Relaxed point defects in MgMoO4 (P2/c)

Each is one defect in a periodic cell, named by the atoms that it adds and removes. Nearby atoms may have rearranged, and its site needn't be the most stable one. Unless it was free, the lattice is the bulk crystal's, which may come from another functional.

One interstitial Li atom (LiMg40Mo40O160, charge +1), loosely relaxed in r2SCAN:
241
Lattice="-14.0689 0 -4.8957 -4.6937 0 14.6495 -9.3813 11.4004 4.8769" pbc="T T T"
Mg -14.066 1.019 -3.67
O -15.404 2.241 -2.746
O -12.927 0.689 -1.972
O -8.235 0.68 -1.98
Mg -14.08 4.66 -1.252
Mo -16.417 1.771 -1.236
Mo -11.728 1.767 -1.231
O -15.218 0.694 -0.491
O -10.525 0.697 -0.481
O -5.837 0.687 -0.487
O -15.221 6.383 -0.485
O -15.408 3.457 -0.305
O -10.701 3.458 -0.3
O -20.088 9.173 -0.31
O -12.736 2.229 0.284
O -8.051 2.234 0.284
O -17.428 7.976 0.307
O -12.932 4.97 0.445
O -17.613 5.016 0.468
O -22.303 10.718 0.478
Mg -14.071 1.001 1.209
Mg -9.378 1.003 1.217
Mg -4.696 1.009 1.218
Mo -16.431 3.914 1.207
Mo -11.711 3.915 1.212
Mo -7.035 3.933 1.215
Mg -14.07 6.513 1.209
Mg -18.764 6.702 1.212
Mo -21.101 9.632 1.211
Mo -16.571 9.627 1.192
O -15.21 4.969 1.974
O -10.529 5.017 1.951
O -5.836 5.013 1.961
O -19.904 10.714 1.952
O -15.405 2.229 2.135
O -10.707 2.24 2.135
O -6.023 2.239 2.143
O -20.086 7.943 2.133
O -15.349 7.906 2.134
O -10.714 7.977 2.112
O -17.44 3.458 2.719
O -12.734 3.458 2.724
O -8.051 3.464 2.726
O -3.366 3.467 2.736
O -22.119 9.164 2.721
O -17.475 9.165 2.711
O -12.755 9.169 2.7
O -12.923 0.694 2.91
O -8.235 0.69 2.915
O -3.551 0.695 2.917
O -17.589 6.411 2.905
O -12.92 6.384 2.904
O -8.238 6.404 2.913
Mo -21.105 7.471 3.648
Mo -16.413 1.767 3.65
Mo -11.725 1.771 3.655
Mo -7.036 1.772 3.657
Mg -18.763 4.697 3.651
Mg -14.062 4.66 3.672
Mg -9.378 4.702 3.651
Mg -4.695 4.702 3.664
Mo -16.365 7.455 3.663
Mo -11.764 7.49 3.666
Mo -7.036 7.48 3.657
Mg -23.447 10.396 3.652
Mg -18.79 10.416 3.666
Mg -14.069 10.424 3.681
O -15.214 0.689 4.391
O -10.522 0.696 4.397
O -5.837 0.69 4.399
O -19.899 6.393 4.386
O -15.194 6.362 4.405
O -10.532 6.429 4.374
O -5.834 6.404 4.402
O -15.401 3.453 4.581
O -10.706 3.467 4.578
O -6.022 3.465 4.588
O -20.089 9.16 4.581
O -15.406 9.155 4.552
O -10.726 9.175 4.577
O -17.43 2.243 5.161
O -12.738 2.241 5.165
O -8.05 2.239 5.171
O -3.366 2.24 5.179
O -22.119 7.934 5.162
O -17.404 7.917 5.163
O -12.768 7.933 5.156
O -8.052 7.949 5.17
O -17.614 5.008 5.344
O -22.307 10.705 5.349
O -17.619 10.697 5.346
O -12.919 5.01 5.354
O -8.237 5.013 5.353
O -12.925 10.708 5.364
Mg -14.076 1.02 6.089
Mg -9.377 1.009 6.095
Mg -4.695 1.003 6.097
Mo -16.416 3.929 6.093
Mo -11.717 3.931 6.096
Mo -7.038 3.933 6.099
Mg -18.762 6.7 6.087
Mg -14.073 6.685 6.117
Mg -9.378 6.71 6.093
Mo -21.106 9.628 6.092
Mo -16.423 9.619 6.092
Mo -11.716 9.641 6.11
O -19.91 5.005 6.83
O -15.214 5.002 6.842
O -10.519 5.014 6.833
O -5.834 5.007 6.845
O -24.598 10.705 6.823
O -19.904 10.705 6.834
O -15.216 10.695 6.823
O -10.522 10.719 6.848
O -15.402 2.244 7.02
O -10.705 2.239 7.025
O -6.021 2.234 7.03
O -20.091 7.934 7.02
O -15.4 7.934 7.021
O -10.72 7.941 7.01
O -17.436 3.464 7.602
O -12.734 3.462 7.608
O -8.049 3.46 7.614
O -22.122 9.16 7.607
O -17.434 9.161 7.602
O -12.743 9.165 7.606
O -17.615 0.699 7.792
O -12.925 0.7 7.783
O -8.236 0.687 7.801
O -3.548 0.696 7.795
O -22.311 6.394 7.79
O -17.619 6.392 7.789
O -12.925 6.388 7.799
O -8.235 6.396 7.796
Mo -16.418 1.778 8.534
Mo -11.723 1.77 8.537
Mo -7.033 1.768 8.544
Mg -18.768 4.689 8.529
Mg -14.067 4.689 8.539
Mg -9.38 4.696 8.536
Mo -21.108 7.469 8.53
Mo -16.417 7.463 8.534
Mo -11.727 7.469 8.538
Mg -23.458 10.396 8.52
Mg -18.763 10.399 8.535
Mg -14.073 10.399 8.533
O -15.221 0.699 9.276
O -10.523 0.685 9.285
O -5.837 0.681 9.294
O -19.909 6.388 9.269
O -15.216 6.392 9.279
O -10.524 6.394 9.278
O -20.101 3.462 9.46
O -15.399 3.464 9.467
O -10.71 3.461 9.464
O -6.025 3.456 9.471
O -24.785 9.164 9.451
O -20.093 9.165 9.461
O -15.402 9.162 9.465
O -10.713 9.16 9.461
O -17.433 2.244 10.048
O -12.74 2.238 10.047
O -17.435 7.934 10.047
O -12.745 7.934 10.048
O -8.052 2.223 10.057
O -22.115 7.941 10.058
O -22.316 5.014 10.236
O -17.621 5.002 10.226
O -12.925 5.004 10.238
O -8.24 5.003 10.239
O -22.314 10.72 10.219
O -17.62 10.695 10.244
O -12.931 10.705 10.233
Mg -14.09 1.034 10.978
Mg -9.382 0.986 10.981
Mg -4.676 1.034 10.986
Mo -21.118 3.931 10.973
Mo -16.419 3.929 10.976
Mo -11.724 3.925 10.979
Mo -7.042 3.925 10.985
Mg -23.457 6.711 10.975
Mg -18.762 6.685 10.951
Mg -14.073 6.7 10.981
Mg -9.383 6.701 10.982
Mo -21.12 9.642 10.958
Mo -16.414 9.62 10.976
Mo -11.729 9.628 10.975
O -19.916 5.011 11.715
O -15.221 5.009 11.724
O -10.526 5.003 11.726
O -24.602 10.719 11.694
O -19.911 10.708 11.704
O -15.217 10.697 11.721
O -15.405 2.243 11.907
O -10.714 2.222 11.907
O -6.026 2.239 11.917
O -24.783 7.95 11.899
O -20.066 7.933 11.912
O -15.431 7.918 11.906
O -10.716 7.934 11.906
O -17.434 3.453 12.488
O -12.741 3.455 12.493
O -8.056 3.461 12.5
O -22.11 9.175 12.49
O -17.43 9.156 12.515
O -12.746 9.16 12.487
O -8.243 0.686 12.678
O -22.303 6.429 12.694
O -17.641 6.363 12.664
O -12.936 6.393 12.683
Mo -11.734 1.767 13.419
Mo -7.043 1.77 13.427
Mg -14.072 4.698 13.417
Mg -9.387 4.696 13.428
Mo -21.069 7.49 13.402
Mo -16.47 7.456 13.406
Mo -11.73 7.471 13.42
Mg -23.481 10.411 13.376
Mg -18.768 10.425 13.387
Mg -14.046 10.417 13.402
O -5.841 0.701 14.18
O -15.246 6.413 14.164
O -10.531 6.397 14.168
O -10.717 3.46 14.35
O -20.081 9.168 14.367
O -15.362 9.166 14.358
O -8.061 2.239 14.939
O -17.487 7.909 14.935
O -12.749 7.944 14.935
O -12.932 5.006 15.119
O -17.608 10.607 15.146
O -12.932 10.714 15.116
O -22.363 10.762 15.08
Mg -14.071 6.702 15.857
Li -18.764 9.078 15.859
Mo -16.266 9.629 15.876
Mo -11.735 9.633 15.858
O -19.922 10.604 16.571
O -15.167 10.762 16.638
O -12.748 9.174 17.378
Mg -14.048 10.412 18.341

One interstitial C atom (CMg16Mo16O64, charge +2), loosely relaxed in r2SCAN:
97
Lattice="9.3801 -5.7002 0.0075 -9.3801 -5.7002 -0.0075 0.0024 -5.7002 -9.7688" pbc="T T T"
O 1.344 -14.871 -9.456
O -3.374 -14.848 -9.454
O 1.324 -9.187 -9.485
O -3.351 -9.149 -9.478
O 1.059 -6.42 -9.472
O 1.133 -12.074 -9.282
O 5.842 -12.091 -9.25
O -3.605 -12.1 -9.244
Mo 2.181 -7.596 -8.812
Mg -0.004 -16.091 -8.551
Mo 2.333 -13.165 -8.589
Mg -4.633 -10.396 -8.567
Mo -2.355 -13.167 -8.547
Mg -0.027 -10.406 -8.537
Mg 4.69 -10.372 -8.515
Mo -2.322 -7.461 -8.531
O -1.148 -12.088 -7.808
O 3.524 -12.117 -7.786
O -1.124 -6.375 -7.771
O -1.308 -14.848 -7.615
O -5.951 -9.179 -7.636
O -1.308 -9.139 -7.598
O 3.289 -9.087 -7.613
O -5.998 -12.09 -7.521
C 2.076 -6.372 -7.175
O 1.347 -13.709 -7.044
O 6.03 -7.955 -7.013
O -3.351 -7.943 -7.027
O 1.405 -5.243 -6.951
O -3.544 -10.723 -6.846
O 5.843 -10.689 -6.841
O 1.16 -10.578 -6.835
O 1.44 -7.523 -6.798
Mg -0.01 -12.414 -6.133
Mo -2.351 -9.634 -6.098
Mo 7.046 -9.602 -6.1
Mg -4.607 -6.64 -6.135
Mo 2.424 -9.606 -6.04
Mo -6.758 -9.355 -6.003
Mg 4.766 -6.751 -6.032
Mg -0.187 -6.653 -5.954
O -1.139 -10.711 -5.376
O -5.787 -10.664 -5.346
O 3.568 -10.739 -5.348
O -1.111 -4.965 -5.348
O -5.929 -7.907 -5.212
O 8.061 -7.935 -5.173
O -1.355 -7.975 -5.131
O 3.402 -7.956 -5.117
O -3.377 -9.177 -4.585
O 6.029 -9.151 -4.59
O -8.041 -9.143 -4.641
O 1.347 -9.132 -4.571
O 1.17 -12.086 -4.461
O -3.552 -6.379 -4.395
O 1.16 -6.359 -4.359
O 5.848 -6.389 -4.377
Mg -0.027 -10.327 -3.682
Mo 7.054 -7.478 -3.654
Mg -4.622 -10.455 -3.631
Mg 4.715 -10.378 -3.643
Mo -7.127 -7.459 -3.606
Mo -2.381 -7.476 -3.63
Mo 2.334 -7.461 -3.614
Mg 0.007 -4.664 -3.644
O -1.138 -12.054 -2.968
O -5.879 -6.417 -2.929
O -1.163 -6.393 -2.921
O 3.555 -6.393 -2.882
O -6.037 -9.206 -2.801
O -1.355 -9.152 -2.706
O 3.37 -9.175 -2.692
O -1.317 -3.441 -2.728
O 1.266 -2.219 -2.173
O -3.397 -7.946 -2.138
O 1.325 -7.933 -2.123
O 6.041 -7.939 -2.141
O 1.135 -10.69 -1.996
O -3.552 -5.005 -1.951
O 1.146 -4.989 -1.949
O 5.829 -5.023 -1.918
Mo 2.442 -3.986 -1.268
Mg -0.123 -0.954 -1.281
Mo 2.345 -9.658 -1.213
Mo -2.364 -9.623 -1.199
Mg -4.678 -6.675 -1.227
Mg -0.025 -6.692 -1.223
Mg 4.727 -6.743 -1.196
Mo -2.345 -3.922 -1.216
O -1.164 -10.695 -0.458
O -6.015 -7.97 -0.47
O 3.563 -5.057 -0.452
O -1.151 -5.006 -0.475
O -5.865 -5.053 -0.437
O -1.355 -7.918 -0.287
O 3.353 -7.942 -0.294
O -1.331 -2.23 -0.281

One interstitial C atom (CMg16Mo16O64, charge +4), loosely relaxed in r2SCAN:
97
Lattice="9.3801 -5.7002 0.0075 -9.3801 -5.7002 -0.0075 0.0024 -5.7002 -9.7688" pbc="T T T"
O -3.352 -14.875 -9.462
O 1.378 -14.846 -9.467
O 1.289 -9.139 -9.486
O -3.448 -9.302 -9.358
O 5.828 -12.168 -9.296
O -3.512 -12.115 -9.299
O 1.145 -12.045 -9.312
O 1.136 -6.381 -9.263
Mg 0.042 -16.096 -8.586
Mo -2.296 -13.187 -8.56
Mo 2.331 -13.141 -8.629
Mg 4.648 -10.372 -8.573
Mg -4.721 -10.594 -8.518
Mg 0.008 -10.358 -8.533
Mo -2.366 -7.452 -8.452
Mo 2.333 -7.475 -8.535
O -5.846 -12.104 -7.767
O -1.11 -12.1 -7.816
O 3.549 -12.141 -7.82
O -1.158 -6.364 -7.8
O -5.955 -9.249 -7.669
O -1.301 -14.913 -7.627
O -1.374 -9.145 -7.637
O 3.389 -9.143 -7.607
O 1.374 -13.626 -7.043
O 1.333 -7.964 -7.039
O 6.117 -7.962 -6.97
O -3.385 -7.903 -7.001
O 5.799 -10.775 -6.884
O 1.188 -10.681 -6.889
O -3.561 -10.718 -6.812
O 1.133 -4.95 -6.819
Mo -6.98 -9.552 -6.261
Mg 0.155 -12.236 -6.178
Mo 7.003 -9.706 -6.222
Mo -2.349 -9.647 -6.078
Mo 2.392 -9.631 -6.098
Mg 0.01 -6.774 -6.131
Mg 4.681 -6.768 -6.133
Mg -4.765 -6.72 -6.069
O -1.142 -10.734 -5.371
O 3.584 -10.731 -5.358
O -1.199 -5.03 -5.375
O -5.956 -10.61 -5.307
O -1.351 -7.967 -5.168
O 3.427 -7.988 -5.159
O -0.938 -13.594 -5.088
O -6.182 -7.983 -5.128
O -3.388 -9.167 -4.589
O 1.37 -9.188 -4.599
O 6.184 -9.032 -4.612
O 1.178 -6.484 -4.48
O 0.883 -3.44 -4.507
O 1.183 -12.064 -4.351
O -3.553 -6.392 -4.405
O 5.776 -6.313 -4.428
C -0.287 -2.971 -4.27
Mg 0.011 -10.354 -3.653
Mg 4.76 -10.341 -3.692
Mo -2.396 -7.515 -3.661
Mo 2.387 -7.516 -3.661
Mg -4.765 -10.321 -3.642
Mo 6.855 -7.394 -3.611
Mg 0.033 -5.163 -3.616
Mo -6.974 -7.364 -3.535
O -0.918 -3.332 -3.2
O -1.227 -12.097 -2.954
O 3.549 -6.384 -2.937
O -5.751 -6.301 -2.881
O -6.111 -9.105 -2.762
O -1.178 -6.486 -2.85
O -1.365 -9.199 -2.721
O 3.407 -9.16 -2.734
O -3.404 -7.975 -2.153
O 1.356 -7.96 -2.166
O 6.046 -7.926 -2.124
O -3.379 -4.816 -2.067
O 1.332 -2.151 -2.092
O 5.797 -5.04 -1.959
O 1.16 -10.7 -1.946
O 1.133 -5.036 -1.949
Mo -2.372 -9.667 -1.221
Mo 2.39 -9.642 -1.229
Mg -4.688 -6.776 -1.174
Mg 0.007 -6.789 -1.198
Mg 4.617 -6.614 -1.203
Mo 2.287 -3.917 -1.202
Mg -0.027 -0.95 -1.193
Mo -2.404 -3.862 -0.967
O -1.165 -10.739 -0.478
O -5.793 -5.028 -0.498
O -1.147 -4.989 -0.484
O 3.511 -4.982 -0.48
O -1.405 -2.271 -0.363
O -1.311 -7.975 -0.27
O 3.372 -7.924 -0.323
O 3.344 -2.253 -0.264

One interstitial C atom (CMg16Mo16O64, atomic moments summing to 1.9 μB), loosely relaxed in r2SCAN:
97
Lattice="9.3801 -5.7002 0.0075 -9.3801 -5.7002 -0.0075 0.0024 -5.7002 -9.7688" pbc="T T T"
O -3.411 -14.866 -9.518
O 1.306 -14.855 -9.474
O -3.375 -9.151 -9.471
O 1.335 -9.149 -9.47
O -3.546 -12.074 -9.297
O 1.142 -12.074 -9.272
O 5.816 -12.086 -9.342
O 1.133 -6.381 -9.287
Mg -0.012 -16.12 -8.578
Mo -2.264 -13.118 -8.62
Mg 4.596 -10.406 -8.619
Mo -2.372 -7.434 -8.556
Mo 2.326 -13.174 -8.542
Mg -4.68 -10.409 -8.54
Mg 0.02 -10.372 -8.535
Mo 2.337 -7.467 -8.541
O -1.314 -14.826 -7.801
O -5.844 -12.08 -7.811
O 3.517 -12.094 -7.804
O -1.115 -12.042 -7.797
O -1.183 -6.349 -7.78
O -6.049 -9.179 -7.634
O -1.341 -9.159 -7.649
O 3.343 -9.157 -7.618
O -3.383 -7.923 -7.07
O 5.983 -7.904 -7.091
O 1.314 -13.638 -7.02
O 5.707 -10.669 -7.03
O 1.328 -7.929 -7.031
O -3.55 -10.677 -6.823
O 1.152 -10.696 -6.827
O 1.075 -4.992 -6.809
Mo 6.888 -9.477 -6.361
Mg -0.026 -12.408 -6.089
Mo -7.057 -9.622 -6.123
Mo -2.3 -9.599 -6.115
Mo 2.363 -9.624 -6.094
Mg -4.678 -6.664 -6.146
Mg -0.005 -6.71 -6.118
Mg 4.69 -6.662 -6.113
O -5.85 -10.694 -5.374
O -1.156 -10.737 -5.351
O 3.554 -10.708 -5.329
O -1.271 -8.003 -5.288
O 7.975 -7.995 -5.183
O -6.006 -7.927 -5.201
O 3.382 -7.944 -5.174
O -1.289 -5.033 -5.08
C -2.613 -5.019 -4.795
O 1.34 -9.153 -4.582
O -8.049 -9.136 -4.589
O -3.359 -9.086 -4.61
O -3.308 -6.138 -4.553
O 1.153 -12.095 -4.408
O 5.831 -6.516 -4.402
O 1.141 -6.376 -4.419
O 6.154 -9.562 -4.348
Mg -4.681 -10.377 -3.704
Mg 0.037 -10.423 -3.684
Mo -7.024 -7.486 -3.681
Mo 2.333 -7.464 -3.67
Mo -2.106 -7.674 -3.565
Mo 7.1 -7.497 -3.609
Mg 0.059 -4.663 -3.595
Mg 4.536 -10.457 -3.522
O -1.117 -12.073 -2.92
O -5.788 -6.431 -2.914
O -1.087 -6.402 -2.888
O 3.536 -6.382 -2.946
O -6.018 -9.16 -2.758
O -1.277 -9.199 -2.742
O 3.348 -9.13 -2.706
O -1.279 -3.432 -2.675
O 1.323 -7.919 -2.15
O 1.335 -2.23 -2.155
O -3.345 -8.02 -2.117
O 6.019 -7.971 -2.14
O 1.153 -10.711 -1.969
O 5.822 -5.069 -2.015
O -3.528 -5.036 -1.932
O 1.148 -5.005 -1.941
Mg 4.668 -6.737 -1.258
Mo -2.449 -9.659 -1.204
Mo 2.325 -9.62 -1.199
Mg -4.651 -6.757 -1.215
Mg 0.046 -6.657 -1.204
Mo -2.35 -3.929 -1.187
Mo 2.352 -3.902 -1.221
Mg 0 -0.997 -1.208
O -1.164 -10.689 -0.503
O -5.846 -4.996 -0.484
O -1.136 -5 -0.451
O 3.54 -5.031 -0.52
O -1.318 -7.897 -0.342
O 3.341 -7.934 -0.283
O -1.336 -2.223 -0.275
O 3.364 -2.245 -0.285

One interstitial C atom (CMg16Mo16O64, charge +1, atomic moments summing to 0.9 μB), loosely relaxed in r2SCAN:
97
Lattice="9.3801 -5.7002 0.0075 -9.3801 -5.7002 -0.0075 0.0024 -5.7002 -9.7688" pbc="T T T"
O -3.377 -14.857 -9.452
O 1.317 -14.879 -9.497
O -3.346 -9.152 -9.479
O 1.32 -9.192 -9.473
O 1.051 -6.42 -9.482
O 1.143 -12.118 -9.25
O 5.849 -12.096 -9.257
O -3.613 -12.099 -9.243
Mo 2.172 -7.601 -8.823
Mg -0.003 -16.092 -8.561
Mg -4.672 -10.364 -8.567
Mo -2.367 -13.169 -8.546
Mo 2.389 -13.199 -8.542
Mg -0.007 -10.438 -8.537
Mg 4.679 -10.386 -8.505
Mo -2.316 -7.464 -8.532
O -1.159 -12.098 -7.8
O 3.535 -12.062 -7.782
O -1.123 -6.374 -7.773
O -5.955 -9.099 -7.72
O -1.321 -14.858 -7.617
O -1.303 -9.146 -7.61
O 3.293 -9.089 -7.611
O -6.002 -12.098 -7.531
C 2.066 -6.391 -7.2
O 1.332 -13.717 -7.034
O 6.021 -7.957 -7.005
O -3.337 -7.936 -7.024
O 1.383 -5.271 -6.972
O -3.549 -10.714 -6.859
O 5.848 -10.703 -6.829
O 1.156 -10.579 -6.832
O 1.438 -7.546 -6.805
Mg 0.006 -12.423 -6.129
Mo -2.354 -9.63 -6.108
Mo 7.042 -9.609 -6.095
Mg -4.645 -6.682 -6.117
Mo 2.421 -9.604 -6.044
Mo -6.784 -9.41 -6.001
Mg 4.751 -6.731 -6.035
Mg -0.169 -6.638 -5.955
O -1.149 -10.711 -5.383
O -5.783 -10.699 -5.331
O 3.57 -10.732 -5.347
O -1.1 -4.956 -5.338
O -5.962 -7.898 -5.17
O 8.055 -7.933 -5.17
O -1.34 -7.969 -5.137
O 3.406 -7.957 -5.122
O -3.365 -9.176 -4.588
O 6.025 -9.162 -4.581
O 1.343 -9.118 -4.579
O -8.022 -9.07 -4.535
O 1.131 -12.016 -4.446
O -3.533 -6.383 -4.4
O 1.167 -6.353 -4.364
O 5.846 -6.393 -4.381
Mg -0.019 -10.335 -3.697
Mo 7.046 -7.483 -3.654
Mg -4.63 -10.445 -3.647
Mg 4.696 -10.402 -3.635
Mo -2.362 -7.474 -3.631
Mo 2.342 -7.46 -3.621
Mo -7.154 -7.429 -3.636
Mg 0.042 -4.635 -3.64
O -1.155 -12.056 -2.961
O -5.855 -6.416 -2.938
O -1.148 -6.396 -2.912
O 3.559 -6.394 -2.881
O -6 -9.21 -2.763
O -1.35 -9.159 -2.712
O 3.363 -9.168 -2.707
O -1.316 -3.442 -2.724
O 1.288 -2.221 -2.153
O -3.383 -7.941 -2.136
O 1.322 -7.933 -2.137
O 6.036 -7.94 -2.136
O 1.129 -10.698 -2.009
O -3.545 -5.006 -1.952
O 1.155 -4.999 -1.941
O 5.828 -5.019 -1.928
Mo 2.452 -3.978 -1.277
Mg -0.106 -0.965 -1.298
Mo 2.329 -9.656 -1.219
Mo -2.367 -9.62 -1.204
Mg -4.691 -6.671 -1.245
Mg 0.005 -6.693 -1.196
Mg 4.718 -6.738 -1.195
Mo -2.341 -3.924 -1.213
O -1.169 -10.696 -0.465
O -6.002 -7.965 -0.453
O -5.869 -5.048 -0.45
O -1.148 -5.009 -0.469
O 3.569 -5.05 -0.447
O -1.362 -7.916 -0.285
O 3.348 -7.938 -0.31
O -1.328 -2.229 -0.285

One interstitial C atom (CMg16Mo16O64, charge +3, atomic moments summing to 0.9 μB), loosely relaxed in r2SCAN:
97
Lattice="9.3801 -5.7002 0.0075 -9.3801 -5.7002 -0.0075 0.0024 -5.7002 -9.7688" pbc="T T T"
O -3.343 -14.848 -9.512
O 1.333 -9.158 -9.451
O 1.357 -14.875 -9.442
O -3.405 -9.142 -9.445
O 1.129 -12.08 -9.287
O 5.865 -12.065 -9.269
O -3.565 -12.019 -9.348
O 1.158 -6.404 -9.289
Mo -2.393 -13.131 -8.657
Mg 0.091 -16.169 -8.585
Mg -0.034 -10.373 -8.577
Mg 4.737 -10.409 -8.56
Mg -4.734 -10.333 -8.574
Mo 2.356 -7.494 -8.574
Mo 2.322 -13.151 -8.535
Mo -2.297 -7.418 -8.519
O -5.842 -12.053 -7.9
O -1.169 -12.127 -7.849
O 3.542 -12.083 -7.811
O -1.103 -6.338 -7.78
O -1.237 -14.937 -7.721
O 3.39 -9.196 -7.629
O -6.022 -9.137 -7.607
O -1.285 -9.116 -7.605
O 6.028 -7.926 -7.094
O 1.317 -13.629 -7.03
O -3.318 -7.899 -7.021
O 1.43 -7.942 -6.979
O 1.11 -10.738 -6.871
O -3.514 -10.64 -6.918
O 5.865 -10.615 -6.802
O 1.161 -5.006 -6.827
Mg -4.656 -12.139 -6.371
Mo 7.198 -9.558 -6.268
Mo 2.338 -9.693 -6.2
Mg -0.049 -12.42 -6.128
Mo -7.024 -9.615 -6.105
Mo -2.31 -9.593 -6.107
Mg -4.687 -6.717 -6.121
Mg 0.025 -6.731 -6.112
O -5.804 -10.709 -5.375
O -1.161 -10.737 -5.359
O 3.504 -10.74 -5.377
O -1.178 -4.974 -5.349
O -1.304 -7.954 -5.169
O 3.795 -7.954 -5.152
O 7.943 -8.025 -5.24
O -6.033 -7.948 -5.164
C 4.99 -8.021 -4.68
O -8.068 -9.16 -4.594
O -3.352 -9.19 -4.606
O 1.491 -9.07 -4.613
O 5.647 -9.109 -4.479
O 5.621 -6.895 -4.485
O 1.122 -12.078 -4.431
O -3.559 -6.395 -4.416
O 1.189 -6.43 -4.435
Mg 0.061 -10.337 -3.701
Mo -7.098 -7.488 -3.674
Mo -2.349 -7.462 -3.672
Mg 0.012 -4.714 -3.671
Mg 4.545 -10.594 -3.606
Mg -4.758 -10.301 -3.646
Mo 2.215 -7.503 -3.486
Mo 7.345 -7.564 -3.432
O -1.016 -11.996 -2.883
O -5.885 -6.437 -2.891
O -1.156 -6.368 -2.943
O 3.509 -6.424 -2.923
O -1.305 -9.152 -2.752
O -6.061 -9.157 -2.717
O 3.325 -9.128 -2.726
O -1.305 -3.452 -2.743
O -3.362 -7.958 -2.183
O 1.224 -7.834 -2.075
O 1.286 -2.244 -2.149
O 1.166 -10.63 -1.966
O 6.078 -7.936 -2.048
O -3.585 -4.998 -1.982
O 1.123 -5.016 -1.964
O 5.866 -5.035 -2.039
Mo -2.323 -9.648 -1.267
Mg -4.708 -6.775 -1.244
Mg 4.704 -6.69 -1.197
Mg -0.101 -6.583 -1.177
Mo -2.472 -3.91 -1.153
Mo 2.329 -3.95 -1.209
Mg 0.041 -0.996 -1.164
Mo 2.384 -9.64 -1.148
O -1.129 -10.703 -0.491
O -5.825 -5.06 -0.492
O -1.188 -4.956 -0.484
O 3.543 -5.022 -0.487
O -1.355 -7.915 -0.35
O 3.345 -7.948 -0.303
O 3.364 -2.27 -0.286
O -1.325 -2.231 -0.25

One interstitial Cu atom (CuMg16Mo16O64, charge +3, atomic moments summing to 1.9 μB), loosely relaxed in r2SCAN:
97
Lattice="9.3801 -5.7002 0.0075 -9.3801 -5.7002 -0.0075 0.0024 -5.7002 -9.7688" pbc="T T T"
O -3.358 -14.857 -9.492
O 1.374 -14.895 -9.464
O -3.41 -9.175 -9.471
O 1.325 -9.142 -9.461
O -3.529 -12.097 -9.28
O 1.135 -12.091 -9.293
O 5.831 -12.094 -9.27
O 1.152 -6.355 -9.278
Mo -2.32 -13.169 -8.553
Mg 4.705 -10.416 -8.589
Mo 2.342 -7.451 -8.57
Mg 0.004 -16.079 -8.55
Mo 2.327 -13.169 -8.545
Mg -4.699 -10.417 -8.509
Mg 0.003 -10.364 -8.549
Mo -2.335 -7.451 -8.529
O -5.824 -12.094 -7.829
O -1.129 -12.09 -7.807
O 3.537 -12.097 -7.82
O -1.145 -6.355 -7.821
O -1.368 -14.895 -7.635
O -6.015 -9.156 -7.615
O 3.416 -9.175 -7.627
O -1.32 -9.142 -7.636
O 1.323 -13.627 -7.05
O -3.341 -7.952 -7.042
O 1.389 -7.921 -7.004
O 6.043 -7.944 -6.982
O 5.801 -10.752 -6.856
O -3.518 -10.718 -6.847
O 1.176 -10.665 -6.844
O 1.134 -4.987 -6.837
Mo 2.419 -9.606 -6.172
Mo 6.962 -9.634 -6.167
Mg -0.03 -6.681 -6.167
Mg 4.718 -6.632 -6.167
Mg 0.075 -12.327 -6.137
Mo -7.023 -9.629 -6.105
Mo -2.317 -9.636 -6.106
Mg -4.702 -6.785 -6.142
O -5.832 -10.718 -5.358
O -1.116 -10.719 -5.357
O 3.534 -10.693 -5.352
O -1.209 -4.936 -5.358
O -1.253 -13.603 -5.186
O -6.037 -7.952 -5.18
O -1.294 -7.944 -5.181
O 3.426 -7.901 -5.148
O -3.332 -9.199 -4.606
O -8.064 -9.145 -4.595
O 1.347 -9.069 -4.567
O 5.939 -9.214 -4.539
O -3.547 -6.471 -4.453
O 1.169 -12.054 -4.397
O 5.849 -6.564 -4.362
O 1.049 -6.309 -4.441
Mg 4.692 -10.685 -3.661
Mg -4.688 -10.375 -3.668
Mg 0.036 -10.352 -3.66
Cu 4.693 -7.984 -3.661
Mo -7.063 -7.491 -3.667
Mo -2.313 -7.492 -3.671
Mo 2.046 -7.509 -3.688
Mg -0.032 -4.652 -3.669
Mo 7.34 -7.508 -3.634
O 3.535 -6.563 -2.961
O -1.044 -12.009 -2.889
O -5.829 -6.47 -2.885
O -1.164 -6.353 -2.934
O 3.446 -9.212 -2.783
O -1.343 -3.369 -2.763
O -6.045 -9.199 -2.731
O -1.312 -9.145 -2.742
O -3.338 -7.952 -2.157
O 5.959 -7.901 -2.174
O 1.257 -7.902 -2.144
O 1.298 -2.244 -2.148
O 1.214 -10.636 -1.971
O -3.53 -4.992 -1.978
O 1.12 -5.019 -1.971
O 5.835 -5.019 -1.971
Mo -2.353 -9.629 -1.233
Mo 2.422 -9.635 -1.155
Mg -4.674 -6.785 -1.195
Mg -0.072 -6.628 -1.192
Mg 4.666 -6.633 -1.155
Mo -2.415 -3.905 -1.156
Mo 2.32 -3.935 -1.222
Mg 0.035 -0.981 -1.162
O -1.13 -10.687 -0.493
O -5.796 -5.052 -0.473
O -1.173 -4.965 -0.485
O 3.521 -5.018 -0.481
O -1.319 -7.927 -0.279
O 3.341 -7.944 -0.34
O 3.346 -2.252 -0.287
O -1.384 -2.22 -0.325
